Relaxed surfaces of PbS2 (C2/c)

Miller indices refer to the conventional cell with roughly a = 8.8 Å, b = 4.5 Å, c = 8.5 Å, beta = 118.4°. A slab's termination, or an adsorbate's site, needn't be the most stable one. Unless it was free, the lattice is the bulk crystal's, which may come from another functional.

A (10-1) slab (8 Pb and 16 S atoms), relaxed in r2SCAN+rVV10:
24
Lattice="4.5859 0 0 0 9.066 0 0 0 26.8818" pbc="T T F"
S 0.611 1.691 7.165
S 1.682 6.224 7.165
Pb 3.109 3.374 8.065
Pb 3.769 7.907 8.065
S 1.69 0.993 8.812
S 0.603 5.526 8.812
S 4.008 3.552 10.813
S 2.871 8.085 10.813
Pb 0.753 0.984 11.584
Pb 1.54 5.517 11.584
S 2.825 2.832 12.385
S 4.054 7.365 12.385
S 1.761 0.869 14.497
S 0.532 5.402 14.497
Pb 3.833 2.716 15.297
Pb 3.046 7.249 15.297
S 0.578 0.149 16.068
S 1.715 4.682 16.068
S 2.896 2.707 18.069
S 3.982 7.24 18.069
Pb 1.477 0.327 18.816
Pb 0.816 4.86 18.816
S 3.975 2.01 19.717
S 2.904 6.543 19.717

A (20-3) slab (20 Pb and 40 S atoms), relaxed in r2SCAN+rVV10 with the first 18 atoms held:
60
Lattice="9.1719 0 0 -2.293 12.297 0 0 0 27.8037" pbc="T T F"
S 2.844 1.944 12.54
S 7.43 1.944 12.54
Pb 1.518 4.679 12.563
Pb 6.104 4.679 12.563
S 2.844 7.414 12.587
S 7.43 7.414 12.587
S -0.551 6.275 13.878
S 4.035 6.275 13.878
Pb 0.775 9.01 13.902
Pb 5.361 9.01 13.902
S -0.551 11.745 13.925
S 4.035 11.745 13.925
Pb 3.811 1.044 15.24
Pb 8.397 1.044 15.24
S -1.742 10.606 15.217
S 2.844 10.606 15.217
S 0.551 3.779 15.264
S 5.137 3.779 15.264
S 0.377 2.639 7.119
S 5.308 2.533 7.294
Pb 8.316 0.091 7.371
S 1.344 1.253 8.366
S 1.745 6.669 8.446
Pb 3.185 3.826 8.643
S 6.089 6.777 8.557
S 6.355 1.42 8.711
Pb 7.602 4.008 8.677
S 5.098 10.987 9.811
S 0.659 11.194 9.831
S 5.077 5.572 9.928
S 0.619 5.687 9.899
Pb 3.682 8.125 9.898
Pb -0.832 8.154 9.902
S 1.451 9.76 11.134
S 6.322 9.94 11.145
Pb 5.268 0.199 11.152
Pb 0.808 0.292 11.193
S 4.082 2.976 11.214
S -0.556 3.142 11.302
S 1.769 2.624 16.51
S 6.342 2.684 16.576
Pb 3.113 5.451 16.609
Pb 7.57 5.505 16.638
S 6.213 8.177 16.58
S 1.645 8.11 16.681
S 2.923 0.065 17.888
S 7.404 0.096 17.887
S 5.241 6.912 17.934
Pb 3.734 9.835 17.882
Pb -0.877 9.909 17.884
S 0.487 6.986 18.012
Pb 0.739 1.729 19.115
S -0.532 4.298 19.125
Pb 5.493 1.86 19.173
S 6.157 11.238 19.275
S 1.742 11.308 19.302
S 3.704 4.454 19.414
Pb 1.477 5.605 20.428
S 7.622 3.151 20.536
S 2.71 3.082 20.661
